Relaxed point defects in Ag2CdSiS4 (Pmn21)

Each is one defect in a periodic cell, named by the atoms that it adds and removes. Nearby atoms may have rearranged, and its site needn't be the most stable one. Unless it was free, the lattice is the bulk crystal's, which may come from another functional.

One interstitial C atom (Ag12CCd6S24Si6, charge +2), loosely relaxed in r2SCAN:
49
Lattice="0 7.0444 -6.6069 7.648 0 -6.6069 -7.648 -7.0444 -6.6069" pbc="T T T"
Ag -2.067 -1.377 -16.547
S 3.741 2.308 -14.502
S -0.013 1.926 -14.174
S 0.026 -4.283 -14.081
S -1.727 -1.314 -14.072
S 1.747 -1.29 -14.12
Cd -3.858 -2.648 -13.331
Si 0.026 -2.287 -13.34
Cd 3.883 4.55 -13.304
Ag -2.155 0.914 -13.099
Ag 2.143 0.946 -13.139
S 0.056 -2.221 -11.21
Cd 0.001 -4.686 -10.887
S -3.676 -2.805 -10.778
S 3.707 4.24 -10.781
S -2.139 -5.972 -10.687
S -5.476 1.101 -10.714
S 2.036 1.224 -10.693
S 5.517 1.209 -10.717
S -2.046 1.266 -10.653
Si -3.794 -4.775 -10.025
Ag -5.576 -1.361 -10.013
Si -3.834 2.288 -10.033
Si 3.796 2.268 -10.019
Cd 0.023 2.688 -10.028
Ag -1.891 -1.195 -9.878
Ag 2.022 -1.181 -9.846
Ag 2.044 5.909 -9.835
S -3.759 -4.794 -7.878
S 3.823 2.162 -7.896
S -0.02 2.825 -7.489
S 5.94 -1.168 -7.404
S -1.759 -1.062 -7.376
S 1.763 -1.101 -7.354
S 1.764 5.836 -7.357
C -0.035 -3.656 -7.173
Cd -3.784 -2.55 -6.722
Si 0.009 4.802 -6.711
Ag -5.777 -5.799 -6.636
Si -0.007 -1.928 -6.574
Ag 5.84 1.252 -6.593
Ag -1.91 1.406 -6.582
Ag 1.799 1.354 -6.567
S -0.008 4.84 -4.583
S -0.029 -2.036 -4.479
S -3.886 -2.786 -4.187
S 2.096 1.254 -4.075
Cd -0.032 2.57 -3.467
Ag -2.138 -1.211 -3.261

One interstitial C atom (Ag12CCd6S24Si6), loosely relaxed in r2SCAN:
49
Lattice="0 7.0444 -6.6069 7.648 0 -6.6069 -7.648 -7.0444 -6.6069" pbc="T T T"
S 1.934 1.314 -17.221
Ag -2.015 -1.208 -16.667
S 3.746 2.318 -14.47
S -1.721 -1.39 -14.154
S 1.762 -1.39 -14.158
S 0.031 -4.346 -14.108
Cd -3.839 -2.651 -13.375
Si 0.023 -2.359 -13.363
Cd 3.812 4.585 -13.349
Ag -2.306 0.786 -13.097
Ag 2.263 0.8 -13.115
S -0.028 1.99 -13.099
S 0.024 -2.17 -11.256
S -3.849 -2.809 -10.808
S 5.618 1.252 -10.758
S 3.789 4.249 -10.798
S 2.168 1.183 -10.667
S -1.992 -5.768 -10.638
S -2.219 1.141 -10.632
Cd -0.028 2.662 -10.403
Ag -5.662 -1.162 -10.067
Si -3.79 -4.791 -10.044
Ag 2.083 -1.274 -9.955
Si -3.912 2.263 -9.997
Si 3.884 2.269 -10.031
Ag -2.013 -1.328 -9.917
Ag 2.056 5.862 -9.874
Cd -0.046 -4.25 -9.68
S -3.833 -4.842 -7.901
S 3.867 2.15 -7.905
S -0.006 2.863 -7.721
C -0.032 -3.777 -7.494
S 1.742 -1.085 -7.464
S 5.927 -1.156 -7.42
S -1.773 -1.073 -7.433
S 1.766 5.852 -7.396
Cd -3.748 -2.591 -6.751
Si 0.007 4.777 -6.805
Si -0.01 -2.066 -6.747
Ag 1.712 1.37 -6.662
Ag -1.787 1.416 -6.649
Ag -5.819 -5.816 -6.5
Ag 5.853 1.264 -6.512
S -0.002 4.78 -4.673
S 0.005 -1.974 -4.624
S -3.773 -2.82 -4.201
S 2.152 1.199 -4.174
Cd 0.08 2.564 -3.45
Ag -2.048 -1.162 -3.294

One interstitial C atom (Ag12CCd6S24Si6, charge -2), loosely relaxed in r2SCAN:
49
Lattice="0 7.0444 -6.6069 7.648 0 -6.6069 -7.648 -7.0444 -6.6069" pbc="T T T"
S 1.798 1.451 -17.062
Ag -1.956 -1.207 -16.685
S 3.779 2.433 -14.482
S -1.678 -1.477 -14.195
S 0.017 -4.368 -14.065
S 1.946 -1.592 -14.027
Cd -3.772 -2.639 -13.293
Si 0.109 -2.348 -13.349
Ag 2.248 0.789 -13.33
Cd 3.851 4.645 -13.287
Ag -2.342 0.716 -13.208
S -0.048 1.908 -13.222
S -0.062 -2.072 -11.248
S -3.953 -2.847 -10.747
S -2.38 1.079 -10.678
S 2.252 1.145 -10.711
S 5.646 1.272 -10.711
Cd -0.05 2.505 -10.693
S 3.802 4.26 -10.75
S -2.035 -5.77 -10.637
Si -3.862 -4.861 -10.033
Ag 2.105 -1.339 -10.011
Si -3.944 2.326 -10.004
Si 3.885 2.259 -10.003
Ag -2.21 -1.356 -9.763
Ag -5.782 -1.014 -9.849
Ag 2.002 5.839 -9.831
Cd -0.254 -4.042 -9.562
S -4.047 -4.999 -7.928
S 3.853 2.177 -7.872
S 0.05 2.935 -7.826
S 1.842 -1.09 -7.489
S 5.981 -1.137 -7.453
C -0.544 -3.627 -7.415
S -1.563 -0.71 -7.441
S 1.828 5.88 -7.348
Cd -2.749 -3.07 -6.879
Si 0.006 -2.022 -6.795
Si 0.058 4.786 -6.825
Ag 1.654 1.359 -6.722
Ag -1.731 1.676 -6.565
Ag 5.827 1.247 -6.499
Ag -5.958 -5.858 -6.299
S 0.054 4.771 -4.683
S 0.038 -2.014 -4.631
S -3.767 -2.85 -4.396
S 2.092 1.165 -4.236
Ag -2.084 -1.24 -3.354
Cd 0.103 2.577 -3.388

One interstitial C atom (Ag12CCd6S24Si6, charge -1, atomic moments summing to 0.5 μB), loosely relaxed in r2SCAN:
49
Lattice="0 7.0444 -6.6069 7.648 0 -6.6069 -7.648 -7.0444 -6.6069" pbc="T T T"
S 1.9 1.332 -17.2
Ag -1.986 -1.196 -16.663
S 3.726 2.375 -14.459
S -1.714 -1.425 -14.157
S 1.804 -1.433 -14.152
S 0.062 -4.363 -14.087
Cd -3.83 -2.646 -13.36
Si 0.046 -2.362 -13.362
Cd 3.742 4.636 -13.344
Ag 2.231 0.815 -13.187
Ag -2.317 0.776 -13.13
S -0.052 1.934 -13.136
S 0.038 -2.14 -11.262
S -3.856 -2.811 -10.801
S 3.815 4.25 -10.786
S 2.228 1.159 -10.671
S 5.653 1.265 -10.732
S -1.989 -5.762 -10.641
S -2.289 1.087 -10.609
Cd -0.046 2.571 -10.554
Ag -5.668 -1.135 -10.053
Si -3.788 -4.797 -10.043
Si -3.928 2.256 -9.98
Si 3.899 2.262 -10.017
Ag -2.004 -1.373 -9.871
Ag 2.117 -1.276 -9.906
Ag 2.04 5.84 -9.895
Cd -0.057 -4.191 -9.642
S -3.842 -4.841 -7.91
S 3.877 2.159 -7.886
S -0.037 2.87 -7.764
C -0.038 -3.745 -7.503
S 5.918 -1.156 -7.413
S -1.763 -1.013 -7.405
S 1.72 -1.002 -7.434
S 1.763 5.837 -7.407
Cd -3.67 -2.594 -6.762
Si -0.011 -2.091 -6.763
Si -0.004 4.76 -6.82
Ag 1.683 1.439 -6.663
Ag -1.831 1.448 -6.635
Ag -5.793 -5.858 -6.477
Ag 5.867 1.262 -6.514
S 0.012 4.774 -4.684
S -0.001 -2.005 -4.623
S -3.779 -2.834 -4.21
S 2.154 1.195 -4.178
Cd 0.104 2.574 -3.426
Ag -2.051 -1.175 -3.299

One interstitial C atom (Ag12CCd6S24Si6, charge +1, atomic moments summing to 0.6 μB), loosely relaxed in r2SCAN:
49
Lattice="0 7.0444 -6.6069 7.648 0 -6.6069 -7.648 -7.0444 -6.6069" pbc="T T T"
S 1.995 1.326 -17.23
Ag -1.986 -1.2 -16.629
S 3.812 2.356 -14.481
S 0.039 -4.324 -14.084
S -1.735 -1.377 -14.122
S 1.75 -1.349 -14.127
Cd -3.858 -2.679 -13.376
S -0.016 1.856 -13.424
Si 0.016 -2.342 -13.345
Cd 3.851 4.605 -13.298
Ag 2.323 0.869 -13.166
Ag -2.361 0.801 -13.113
S 0.006 -2.103 -11.231
S -3.862 -2.809 -10.811
S 3.8 4.271 -10.762
S -2.16 1.208 -10.661
S 2.121 1.23 -10.706
S 5.589 1.238 -10.742
S -2.019 -5.774 -10.64
Cd -0.009 2.622 -10.164
Si -3.814 -4.784 -10.036
Ag 2.065 -1.215 -9.95
Ag -5.64 -1.143 -10.035
Si -3.872 2.323 -10.007
Si 3.865 2.282 -10.024
Cd -0.046 -4.268 -9.896
Ag -2.079 -1.269 -9.94
Ag 1.985 5.83 -9.89
S -3.855 -4.812 -7.893
S 3.847 2.12 -7.902
C -0.036 -3.812 -7.584
S -0.007 2.839 -7.588
S -1.766 -1.111 -7.453
S 1.746 -1.131 -7.462
S 5.945 -1.147 -7.411
S 1.767 5.839 -7.401
Si -0.011 -2.103 -6.787
Si 0.012 4.797 -6.753
Cd -3.772 -2.576 -6.728
Ag -1.825 1.348 -6.616
Ag 1.74 1.316 -6.625
Ag -5.812 -5.847 -6.518
Ag 5.859 1.273 -6.521
S -0.002 -2.147 -4.663
S 0.013 4.802 -4.627
S -3.775 -2.757 -4.185
S 2.132 1.185 -4.141
Cd 0.057 2.566 -3.442
Ag -1.961 -1.173 -3.287

One interstitial P atom (Ag12Cd6PS24Si6, charge -3), loosely relaxed in r2SCAN:
49
Lattice="0 7.0444 -6.6069 7.648 0 -6.6069 -7.648 -7.0444 -6.6069" pbc="T T T"
Ag -1.865 -1.272 -16.585
Ag 1.019 -0.197 -16.183
S 3.822 1.81 -14.707
S -0.011 2.979 -14.152
S -1.713 -1.322 -14.067
S -0.012 -4.388 -13.999
S 1.759 -1.466 -14.047
Cd 3.663 4.312 -13.978
S 5.909 5.816 -13.935
Ag 1.554 1.064 -13.579
Si -0.007 -2.36 -13.284
Ag -1.512 1.149 -13.242
Cd -3.854 -2.321 -12.993
S -0.091 -2.331 -11.184
S -7.445 -2.217 -11.218
S -4.497 0.066 -11.205
S 3.907 4.355 -11.154
S 2.16 1.44 -10.98
S -2.254 -5.993 -10.935
S -1.481 1.01 -10.658
S 5.634 1.459 -10.723
S -4.043 -3.002 -10.556
Cd 0.468 -4.772 -10.28
Si -3.477 1.632 -10.241
Si 3.836 2.483 -10.176
Si -3.878 -5.038 -10.07
Cd 0.194 2.734 -9.968
Ag 2.14 5.684 -9.994
S 3.678 -2.014 -9.922
Ag 1.445 -0.735 -9.919
Ag -2.084 -1.521 -9.808
S -3.772 -5.27 -7.954
S 3.737 2.557 -8.045
S 1.698 5.78 -7.523
S -0.059 2.78 -7.446
S -1.917 -1.246 -7.288
S 1.546 -1.045 -7.349
Cd -3.779 -2.982 -6.796
Ag 5.523 1.29 -6.783
Si 0.004 4.779 -6.716
Si -0.107 -2.18 -6.647
Ag -1.907 1.234 -6.585
Ag 1.921 1.384 -6.619
Ag -5.895 -5.834 -6.375
P -4.516 -3.673 -4.481
S -0.072 -2.114 -4.513
S 1.939 1.086 -4.122
Cd 0.129 2.678 -3.331
Ag -1.742 -0.831 -3.22

One interstitial P atom (Ag12Cd6PS24Si6, charge -1), loosely relaxed in r2SCAN:
49
Lattice="0 7.0444 -6.6069 7.648 0 -6.6069 -7.648 -7.0444 -6.6069" pbc="T T T"
Ag -2.074 -1.234 -16.678
S 3.809 1.953 -14.554
S -0.065 2.827 -14.259
S -1.746 -1.279 -14.165
S 0.068 -4.287 -14.079
S 1.713 -1.245 -13.976
Cd 3.778 4.471 -13.91
Cd -3.788 -2.626 -13.391
Si -0.041 -2.276 -13.356
Ag 1.638 1.224 -13.382
Ag -1.708 1.146 -13.26
S -0.206 -2.163 -11.247
S 3.838 4.311 -11.088
P 3.042 -3.393 -10.893
S 2.104 1.413 -10.909
S -3.774 -2.957 -10.85
S -1.988 0.968 -10.754
S 5.657 1.422 -10.771
S -1.874 -5.831 -10.731
S -5.469 0.58 -10.748
Cd 0.54 -4.414 -10.214
Si 3.851 2.408 -10.165
Si -3.682 -4.931 -10.078
Si -3.836 1.793 -10.072
Cd -0.05 2.482 -10.021
Ag 2.048 5.694 -9.983
Ag 1.42 -0.745 -9.885
S 3.802 -1.777 -9.839
Ag -5.621 -1.736 -9.749
Ag -2.129 -1.389 -9.719
S -3.778 -5.01 -7.958
S 3.789 2.208 -8.027
S -0.061 2.788 -7.507
S 1.792 5.758 -7.481
S 1.506 -1.13 -7.366
S 6.025 -1.129 -7.37
S -1.943 -1.324 -7.261
Si -0.121 -2.304 -6.72
Si 0.044 4.777 -6.747
Cd -3.947 -2.814 -6.642
Ag -1.836 1.16 -6.626
Ag 1.761 1.307 -6.621
Ag 5.775 1.331 -6.623
Ag -5.799 -5.857 -6.549
S -0.04 -2.357 -4.597
S 0.012 4.789 -4.628
S 2.195 1.098 -4.161
Cd 0.204 2.578 -3.43
Ag -1.491 -0.845 -3.283

One interstitial P atom (Ag12Cd6PS24Si6, charge +1), loosely relaxed in r2SCAN:
49
Lattice="0 7.0444 -6.6069 7.648 0 -6.6069 -7.648 -7.0444 -6.6069" pbc="T T T"
S 2.072 1.19 -17.321
Ag -2.055 -1.332 -16.535
S 3.699 2.396 -14.541
S 1.787 -1.348 -14.165
S -0.045 -4.227 -14.109
S -1.723 -1.165 -14.052
Si 0.013 -2.236 -13.367
Ag -1.946 1.385 -13.447
Cd -3.798 -2.528 -13.35
Cd 3.815 4.608 -13.28
Ag 2.744 0.676 -12.965
S 0.411 1.695 -13.032
S 0.019 -2.132 -11.242
S -3.742 -2.813 -10.79
S -2.166 1.194 -10.77
S 3.726 4.228 -10.753
S -2.092 -5.913 -10.694
S 5.635 1.269 -10.688
S 2.241 1.088 -10.544
Cd -0.01 -4.472 -10.266
Cd 0.039 2.539 -10.253
Si -3.806 -4.806 -10.091
Ag -5.619 -1.277 -10.065
Si -3.855 2.277 -10.063
Ag -1.976 -1.199 -9.869
Si 3.9 2.269 -9.943
Ag 2.006 5.899 -9.884
Ag 2.037 -1.368 -9.81
S -3.957 -4.903 -7.929
S 3.872 2.239 -7.824
P -0.233 -3.949 -7.691
S -0.063 2.823 -7.625
S 5.903 -1.166 -7.415
S 1.658 -1.108 -7.356
S -1.883 -0.996 -7.364
S 1.73 5.834 -7.404
Cd -3.82 -2.644 -6.761
Si -0.019 4.772 -6.78
Ag 1.748 1.382 -6.666
Ag -6.027 -5.847 -6.58
Si -0.144 -1.966 -6.618
Ag 5.871 1.241 -6.563
Ag -1.98 1.491 -6.572
S -0.031 4.84 -4.648
S -0.059 -2.098 -4.527
S -3.817 -2.796 -4.226
S 2.1 1.224 -4.174
Cd 0.073 2.627 -3.451
Ag -2.095 -1.159 -3.278

One interstitial P atom (Ag12Cd6PS24Si6, charge -2, atomic moments summing to 0.6 μB), loosely relaxed in r2SCAN:
49
Lattice="0 7.0444 -6.6069 7.648 0 -6.6069 -7.648 -7.0444 -6.6069" pbc="T T T"
Ag -1.881 -1.265 -16.612
Ag 0.984 -0.202 -16.243
S 3.799 1.824 -14.658
S -0.058 2.914 -14.238
S 1.694 -1.37 -14.055
S -1.772 -1.322 -14.084
S 0.009 -4.35 -14.036
Cd 3.702 4.338 -13.927
S 5.932 5.839 -13.934
Ag 1.522 1.114 -13.527
Si -0.052 -2.328 -13.309
Ag -1.61 1.154 -13.237
Cd -3.884 -2.482 -13.1
S -0.145 -2.268 -11.203
S -7.46 -2.244 -11.209
S -4.63 0.135 -11.153
S 3.921 4.338 -11.118
P 3.1 -3.622 -11.023
S 2.188 1.426 -10.978
S -2.043 -5.891 -10.817
S -1.57 1.017 -10.677
S 5.681 1.43 -10.726
S -4.018 -2.972 -10.618
Cd 0.584 -4.602 -10.294
Si -3.541 1.657 -10.182
Si 3.881 2.447 -10.169
Si -3.779 -4.982 -10.058
Cd 0.199 2.661 -9.955
Ag 2.11 5.657 -9.999
S 3.708 -1.982 -9.885
Ag 1.448 -0.736 -9.927
Ag -2.126 -1.484 -9.786
S 3.765 2.418 -8.03
S -3.797 -5.18 -7.936
S 1.71 5.768 -7.523
S 1.527 -1.092 -7.372
S -0.07 2.776 -7.443
S -1.936 -1.291 -7.281
Cd -3.886 -2.909 -6.767
Si -0.115 -2.24 -6.692
Ag 5.617 1.285 -6.693
Si 0.008 4.778 -6.715
Ag -1.899 1.19 -6.591
Ag 1.857 1.341 -6.627
Ag -5.932 -5.839 -6.404
S -0.054 -2.214 -4.561
S 2.092 1.058 -4.151
Cd 0.219 2.608 -3.379
Ag -1.657 -0.871 -3.237

One interstitial P atom (Ag12Cd6PS24Si6, atomic moments summing to 0.6 μB), loosely relaxed in r2SCAN:
49
Lattice="0 7.0444 -6.6069 7.648 0 -6.6069 -7.648 -7.0444 -6.6069" pbc="T T T"
Ag -2.067 -1.358 -16.542
S 3.776 1.995 -14.543
S -0.064 2.8 -14.183
S 0.069 -4.322 -14.116
S -1.712 -1.296 -14.053
S 1.709 -1.236 -14.04
Cd 3.844 4.443 -13.749
Cd -3.776 -2.67 -13.391
Si 0.021 -2.339 -13.36
Ag 1.663 1.199 -13.338
Ag -1.771 1.158 -13.242
S 0.065 -2.356 -11.226
S 3.793 4.302 -11.024
S 2.046 1.376 -10.873
S -2.068 -5.967 -10.763
S -3.76 -2.937 -10.84
S -2.084 0.958 -10.75
S 5.588 1.399 -10.827
S -5.612 0.823 -10.735
Si -3.79 -4.915 -10.071
Cd 0.063 -4.647 -10.13
Si 3.803 2.376 -10.149
Si -3.883 1.872 -10.045
Cd -0.123 2.477 -10.047
Ag 1.976 5.715 -9.975
Ag -5.591 -1.564 -9.866
Ag -1.92 -1.456 -9.892
S 3.861 -1.752 -9.778
Ag 1.467 -0.753 -9.761
S -3.801 -4.95 -7.95
S 3.793 2.17 -8.02
S -0.032 2.798 -7.526
S 1.819 5.749 -7.463
S -1.805 -1.239 -7.408
S 6.038 -1.139 -7.358
S 1.611 -1.178 -7.3
Cd -3.847 -2.647 -6.876
Si -0.084 -2.298 -6.719
Ag -1.808 1.209 -6.679
Si 0.066 4.772 -6.737
Ag -5.797 -5.91 -6.618
Ag 1.765 1.299 -6.627
Ag 5.807 1.316 -6.638
S -0.094 -2.342 -4.594
S 0.013 4.815 -4.619
P -4.218 -3.247 -4.436
S 2.097 1.125 -4.147
Cd 0.094 2.591 -3.461
Ag -1.446 -0.782 -3.228

One interstitial Co atom (Ag12Cd6CoS24Si6, charge +3), relaxed in r2SCAN:
49
Lattice="0 7.0444 -6.6069 7.648 0 -6.6069 -7.648 -7.0444 -6.6069" pbc="T T T"
S -0.019 -2.058 -17.788
S 2.008 1.101 -17.299
Ag -2.117 -1.322 -16.471
S 3.757 2.333 -14.567
S 0.231 -4.099 -14.086
S -0.148 2.882 -14.096
S -1.595 -1.179 -14.004
S 1.97 -1.06 -13.684
Cd -3.672 -2.605 -13.365
Cd 3.846 4.64 -13.378
Si 0.111 -2.172 -13.186
Ag -1.831 1.202 -13.169
Ag 1.783 1.701 -13.241
Co 3.423 0.092 -12.171
S -0.079 -2.181 -11.084
S 5.105 0.865 -10.975
S -2.012 -5.94 -10.811
S -3.923 -2.917 -10.796
S 2.015 1.054 -10.792
S 3.824 4.133 -10.843
S -2.161 1.113 -10.679
Si -3.728 -4.929 -10.092
Cd -0.029 -4.503 -10.079
Si -3.92 2.184 -10.105
Cd -6.871 -4.044 -9.957
Si 3.715 2.2 -10.02
Ag -2.207 -1.33 -9.859
Cd -0.489 2.84 -9.936
Ag 2.153 5.76 -9.875
Ag 1.997 -1.401 -9.841
Ag -5.448 -1.207 -9.631
S -3.832 -5.066 -7.96
S 3.92 2.141 -7.93
S -1.823 -1.17 -7.362
S 5.993 -1.167 -7.431
S 1.695 -1.137 -7.401
S -0.015 2.76 -7.436
S 1.821 5.73 -7.403
Cd -3.718 -2.857 -6.855
Ag -1.946 1.346 -6.751
Si -0.032 -2.178 -6.703
Ag 6.087 1.32 -6.701
Si 0.046 4.783 -6.69
Ag -5.91 -5.958 -6.61
Ag 1.888 1.321 -6.649
S 0.076 -2.124 -4.58
S -3.859 -2.893 -4.28
S 2.167 1.092 -4.171
Ag -2.018 -1.407 -3.259

One interstitial Co atom (Ag12Cd6CoS24Si6, charge +1, atomic moments summing to 1.9 μB), loosely relaxed in r2SCAN:
49
Lattice="0 7.0444 -6.6069 7.648 0 -6.6069 -7.648 -7.0444 -6.6069" pbc="T T T"
S 2.056 1.129 -17.326
Ag -2.085 -1.23 -16.468
S 3.789 2.181 -14.511
S 0.005 -4.265 -14.111
S -0.026 2.768 -14.091
S -1.704 -1.217 -14
S 1.749 -1.232 -14.008
Cd 3.833 4.477 -13.401
Cd -3.791 -2.559 -13.329
Si 0.018 -2.29 -13.315
Ag -1.835 1.226 -13.214
Ag 1.81 1.239 -13.177
Co 3.833 0.516 -11.366
S 0.022 -2.245 -11.19
S 7.561 4.884 -11.237
S -2.04 -5.873 -10.752
S -3.836 -2.83 -10.781
S 3.787 4.264 -10.817
S -2.131 1.123 -10.717
S 1.923 1.223 -10.638
S 5.772 1.302 -10.635
Si -3.768 -4.832 -10.069
Cd 0.014 -4.501 -10.045
Ag 2.135 -1.249 -10.025
Si -3.868 2.171 -10.044
Si 3.912 2.343 -9.981
Cd -0.281 2.71 -10.024
Ag -5.686 -1.304 -9.903
Ag -1.98 -1.319 -9.902
Ag 2.006 5.838 -9.886
S -3.847 -4.928 -7.94
S 3.836 2.215 -7.886
S 1.73 -1.25 -7.478
S 5.925 -1.24 -7.494
S -0.009 2.76 -7.496
S -1.742 -1.216 -7.406
S 1.743 5.801 -7.409
Cd -3.811 -2.659 -6.857
Si -0.002 4.759 -6.755
Si 0.003 -2.283 -6.749
Ag 1.787 1.17 -6.696
Ag -5.884 -5.849 -6.613
Ag 5.853 1.175 -6.644
Ag -1.871 1.257 -6.57
S 0.013 -2.162 -4.616
S -3.829 -2.906 -4.264
S 2.164 1.164 -4.197
Ag -2.119 -1.244 -3.408
Cd 0.396 2.766 -3.395

One interstitial Co atom (Ag12Cd6CoS24Si6, charge -1), relaxed in r2SCAN:
49
Lattice="0 7.0444 -6.6069 7.648 0 -6.6069 -7.648 -7.0444 -6.6069" pbc="T T T"
Ag -1.984 -1.194 -16.493
S 3.836 2.146 -14.601
S 0.007 -4.253 -14.158
S 0.048 2.745 -14.089
S -1.688 -1.215 -13.997
S 1.754 -1.196 -14.035
S 5.879 5.778 -14.05
Cd -3.818 -2.526 -13.362
Si 0.052 -2.291 -13.346
Ag -1.803 1.245 -13.258
Cd 3.839 4.339 -13.278
Ag 1.94 1.33 -13.065
S 0.135 -2.239 -11.22
Co 3.791 0.686 -11.233
S -2.009 -5.834 -10.752
S -3.79 -2.816 -10.803
S -5.614 1.085 -10.77
S -2.14 1.069 -10.784
S 3.823 4.333 -10.712
S 5.757 1.215 -10.517
S 1.842 1.252 -10.523
Si -3.763 -4.815 -10.079
Si -3.867 2.128 -10.117
Cd -0.238 2.645 -10.071
Cd 0.058 -4.469 -10.047
Ag -1.884 -1.342 -9.958
Si 3.812 2.324 -9.965
Ag 1.922 5.82 -9.96
Ag -5.618 -1.314 -9.901
Ag 2.286 -1.189 -9.925
S -3.825 -4.878 -7.95
S 3.806 2.265 -7.827
S -1.686 -1.224 -7.478
S -0.081 2.759 -7.492
S 1.702 5.814 -7.455
S 1.77 -1.3 -7.404
Cd -3.791 -2.573 -6.868
Si -0.028 4.753 -6.759
Ag -5.887 -5.834 -6.665
Si 0.008 -2.303 -6.733
Ag 1.748 1.176 -6.733
Ag 5.828 1.19 -6.677
Ag -1.936 1.224 -6.45
S -0.108 -2.163 -4.613
S -0.005 4.878 -4.634
S -3.87 -2.974 -4.331
S 2.185 1.179 -4.207
Cd 0.186 2.625 -3.534
Ag -2.35 -1.24 -3.347

One interstitial Co atom (Ag12Cd6CoS24Si6, atomic moments summing to 1 μB), relaxed in r2SCAN:
49
Lattice="0 7.0444 -6.6069 7.648 0 -6.6069 -7.648 -7.0444 -6.6069" pbc="T T T"
S 2.038 1.117 -17.344
Ag -2.012 -1.209 -16.48
S 3.822 2.179 -14.553
S 0.008 -4.265 -14.111
S 0.031 2.747 -14.094
S -1.696 -1.217 -13.996
S 1.756 -1.217 -14.03
Cd -3.801 -2.558 -13.355
Si 0.039 -2.285 -13.329
Cd 3.839 4.432 -13.344
Ag -1.811 1.242 -13.243
Ag 1.907 1.276 -13.121
S 0.089 -2.231 -11.204
Co 3.81 0.622 -11.221
S -2.028 -5.853 -10.75
S -3.817 -2.826 -10.799
S -2.159 1.094 -10.759
S 3.822 4.312 -10.777
S 1.845 1.272 -10.617
S 5.787 1.257 -10.632
Si -3.769 -4.822 -10.071
Si -3.876 2.161 -10.077
Cd 0.025 -4.474 -10.048
Ag 2.198 -1.185 -9.958
Si 3.822 2.339 -10
Cd -0.291 2.661 -10.025
Ag -5.652 -1.308 -9.911
Ag -1.936 -1.335 -9.941
Ag 1.968 5.814 -9.928
S -3.835 -4.898 -7.942
S 3.825 2.238 -7.877
S 5.914 -1.251 -7.475
S -1.713 -1.238 -7.457
S -0.046 2.747 -7.487
S 1.743 -1.267 -7.433
S 1.725 5.795 -7.432
Cd -3.802 -2.614 -6.847
Si -0.013 4.746 -6.755
Si 0.004 -2.304 -6.742
Ag 1.788 1.185 -6.706
Ag 5.83 1.183 -6.657
Ag -5.874 -5.859 -6.635
Ag -1.918 1.22 -6.525
S -0.039 -2.19 -4.614
S -0.042 4.853 -4.629
S -3.855 -2.923 -4.279
S 2.172 1.164 -4.194
Ag -2.221 -1.218 -3.395
Cd 0.278 2.667 -3.433

One interstitial Co atom (Ag12Cd6CoS24Si6, charge +2, atomic moments summing to 2.8 μB), loosely relaxed in r2SCAN:
49
Lattice="0 7.0444 -6.6069 7.648 0 -6.6069 -7.648 -7.0444 -6.6069" pbc="T T T"
S 1.967 1.214 -17.347
Co 0.052 0.023 -17.045
Ag -2.148 -1.428 -16.483
S 3.765 2.164 -14.461
S 0.012 -4.195 -14.086
S -1.707 -1.145 -14.052
S 0.001 2.818 -14.079
S 1.783 -1.176 -14.036
Cd -3.788 -2.565 -13.422
Si 0.027 -2.203 -13.36
Cd 3.813 4.468 -13.394
Ag 1.744 1.235 -13.147
Ag -1.765 1.265 -13.145
S -7.611 -2.12 -11.207
S 0.023 -1.992 -11.241
S -3.662 -2.9 -10.845
S 3.738 4.217 -10.826
S -1.959 -5.874 -10.745
S -2.149 1.174 -10.68
S 2.08 1.202 -10.675
S 5.57 1.214 -10.686
Si -3.788 -4.831 -9.969
Cd 0.006 -4.108 -9.987
Si -3.835 2.243 -9.953
Si 3.819 2.252 -10.007
Cd -0.018 2.562 -10.012
Ag 1.957 5.823 -9.952
Ag -5.419 -1.492 -9.839
Ag -2.033 -1.229 -9.844
Ag 2.083 -1.184 -9.824
S -3.8 -4.899 -7.863
S 3.827 2.202 -7.877
S -1.738 -1.193 -7.374
S 5.903 -1.188 -7.446
S -0.028 2.812 -7.425
S 1.758 5.855 -7.433
S 1.725 -1.191 -7.347
Si 0.003 4.829 -6.816
Cd -3.777 -2.604 -6.746
Si -0.008 -2.246 -6.675
Ag 5.865 1.234 -6.659
Ag -5.903 -5.823 -6.641
Ag -1.859 1.239 -6.574
Ag 1.792 1.255 -6.624
S -0.067 -2.221 -4.549
S -3.943 -2.869 -4.187
S 2.15 1.2 -4.121
Ag -2.154 -1.261 -3.355
Cd 0.027 2.519 -3.4
